Relaxed structures from a DFT study of one W atom on free-standing graphene with a trivacancy

They can include metastable forms and reference structures, such as a clean host or a free molecule. Learned potentials proposed many of the starting structures, and made any amorphous part.

A slab (C69W, net moment 3 μB), relaxed in r2SCAN+rVV10:
70
Lattice="14.7285 0 0 -7.3642 12.7552 0 0 0 14" pbc="T T F"
C 7.35 9.908 6.735
C 6.198 10.694 6.708
C 8.503 10.691 6.726
C 4.908 8.635 6.848
C -4.965 10.065 6.821
C 4.937 10.067 6.81
C -3.701 6.52 6.942
C -1.246 6.547 6.946
C 1.215 6.547 6.943
C 3.671 6.521 6.937
C 6.113 6.469 6.921
C 8.584 6.469 6.926
C -3.706 7.941 6.907
C 3.678 7.943 6.902
C 6.113 7.876 6.873
C 8.586 7.875 6.879
C -1.248 7.965 6.941
C 1.22 7.965 6.939
C 7.348 8.522 6.869
C -4.939 8.633 6.855
C -2.487 8.664 6.929
C 2.456 8.665 6.924
C -0.013 1.602 6.965
C -1.224 2.312 7.01
C 1.193 2.313 7.002
C -1.236 3.722 6.994
C 1.207 3.724 6.991
C 3.654 3.683 7.022
C 6.116 3.662 7.032
C 8.583 3.663 7.034
C 11.045 3.683 7.026
C -2.469 4.413 6.997
C -0.015 4.432 6.97
C 2.439 4.414 6.993
C 4.883 4.373 7.002
C 7.348 4.36 7.009
C 9.814 4.373 7.006
C -2.47 5.828 6.962
C -0.014 5.848 6.951
C 2.442 5.829 6.958
C 4.884 5.786 6.95
C 7.349 5.773 6.952
C 9.815 5.785 6.955
C -0.015 8.669 6.956
C -2.504 10.087 6.965
C -0.014 10.086 6.994
C 2.476 10.087 6.963
C -3.748 10.785 6.954
C -1.26 10.784 7.012
C 1.229 10.785 7.013
C 3.718 10.786 6.952
C 4.835 0.14 7.071
C 7.348 0.136 7.069
C 9.861 0.14 7.076
C 7.349 1.549 7.079
C 2.413 1.565 7.082
C 4.87 1.552 7.084
C 9.828 1.552 7.089
C 12.286 1.565 7.092
C 6.112 2.249 7.071
C 8.585 2.249 7.074
C 3.643 2.263 7.068
C 11.054 2.263 7.073
C -3.809 12.212 7.063
C -1.27 12.197 7.051
C 1.24 12.197 7.054
C 3.778 12.212 7.071
C 2.295 0.157 7.151
C 12.399 0.157 7.165
W 7.354 12.323 7.292

A slab (C69W, net moment 3 μB), relaxed in r2SCAN+rVV10:
70
Lattice="14.7285 0 0 -7.3642 12.7552 0 0 0 14" pbc="T T F"
C 6.211 10.694 6.723
C 8.518 10.692 6.746
C 7.363 9.911 6.774
C -4.951 10.066 6.842
C 4.951 10.069 6.825
C 0 1.607 6.932
C 0 5.852 6.949
C 1.229 6.552 6.947
C -3.693 7.945 6.935
C 3.691 7.947 6.924
C 6.127 7.88 6.921
C 8.599 7.88 6.931
C -1.234 7.969 6.95
C 1.233 7.969 6.945
C 7.362 8.527 6.926
C -4.925 8.636 6.892
C 4.922 8.638 6.879
C -2.473 8.668 6.944
C 2.469 8.669 6.934
C 3.731 10.789 6.949
C 7.362 0.14 7.05
C -1.21 2.317 6.981
C 1.206 2.318 6.973
C 3.657 2.267 7.048
C -1.222 3.726 6.976
C 1.221 3.728 6.971
C 3.667 3.687 7.015
C 6.129 3.666 7.037
C 8.597 3.667 7.041
C 11.059 3.687 7.022
C -2.456 4.417 6.992
C -0.002 4.437 6.956
C 2.452 4.418 6.986
C 4.896 4.377 7.01
C 7.362 4.364 7.027
C 9.827 4.377 7.017
C -2.457 5.832 6.971
C 2.455 5.833 6.963
C 4.898 5.79 6.975
C 7.363 5.778 6.99
C 9.828 5.79 6.984
C -3.688 6.524 6.966
C 3.684 6.525 6.957
C 6.127 6.474 6.962
C 8.597 6.474 6.97
C -1.232 6.551 6.951
C -0.002 8.673 6.959
C -2.49 10.091 6.969
C -0.001 10.091 6.989
C 2.489 10.091 6.962
C -3.734 10.788 6.956
C -1.246 10.788 7.004
C 1.242 10.789 7.003
C -3.795 12.216 7.047
C -1.257 12.201 7.034
C 1.253 12.201 7.036
C 4.849 0.144 7.051
C 9.874 0.145 7.056
C 2.308 0.162 7.127
C 12.412 0.162 7.141
C 2.426 1.57 7.054
C 4.884 1.556 7.065
C 7.363 1.553 7.064
C 9.841 1.556 7.072
C 12.3 1.57 7.066
C 6.125 2.253 7.06
C 8.599 2.253 7.064
C 11.067 2.268 7.055
C 3.791 12.217 7.054
W 7.367 12.332 7.277

A slab (C69W, net moment 3 μB), relaxed in r2SCAN+rVV10:
70
Lattice="14.7285 0 0 -7.3642 12.7552 0 0 0 14" pbc="T T F"
W 7.367 12.325 6.714
C 12.412 0.159 6.841
C 4.849 0.142 6.934
C 7.362 0.138 6.936
C 9.874 0.143 6.929
C 2.309 0.159 6.855
C 2.426 1.568 6.915
C 4.884 1.554 6.91
C 7.363 1.552 6.915
C 9.841 1.554 6.905
C 12.3 1.568 6.904
C 3.657 2.266 6.921
C 6.125 2.251 6.914
C 8.598 2.251 6.911
C 11.067 2.266 6.914
C 6.129 3.665 6.937
C 8.597 3.665 6.934
C 11.059 3.686 6.946
C -3.795 12.214 6.943
C 3.791 12.215 6.936
C 0 1.605 7.033
C -1.21 2.315 6.981
C 1.206 2.316 6.989
C -1.222 3.724 6.983
C 1.221 3.726 6.987
C 3.667 3.686 6.951
C -2.456 4.416 6.973
C -0.002 4.435 7.004
C 2.452 4.417 6.978
C 4.896 4.375 6.962
C 7.362 4.363 6.951
C 9.827 4.375 6.957
C -2.457 5.831 7.003
C 2.455 5.832 7.009
C 4.898 5.788 7.007
C 7.363 5.776 6.998
C 9.828 5.788 7
C 0 5.85 7.019
C -3.688 6.522 7.019
C -1.232 6.549 7.025
C 3.684 6.524 7.026
C 6.127 6.472 7.031
C 8.597 6.472 7.024
C 1.229 6.55 7.028
C -1.234 7.967 7.037
C 1.233 7.968 7.041
C -0.002 8.671 7.031
C -2.491 10.089 7.03
C -0.001 10.089 7.005
C 2.489 10.089 7.035
C -3.734 10.787 7.044
C -1.246 10.787 6.991
C 1.242 10.787 6.991
C 3.731 10.788 7.05
C -1.257 12.199 6.956
C 1.253 12.2 6.954
C -3.693 7.943 7.061
C 3.691 7.945 7.07
C 6.127 7.878 7.085
C 8.599 7.878 7.077
C 7.362 8.525 7.089
C -4.925 8.634 7.115
C 4.922 8.636 7.125
C -2.473 8.666 7.052
C 2.469 8.667 7.06
C 7.363 9.909 7.242
C -4.951 10.065 7.166
C 4.951 10.068 7.181
C 6.211 10.693 7.286
C 8.518 10.691 7.264
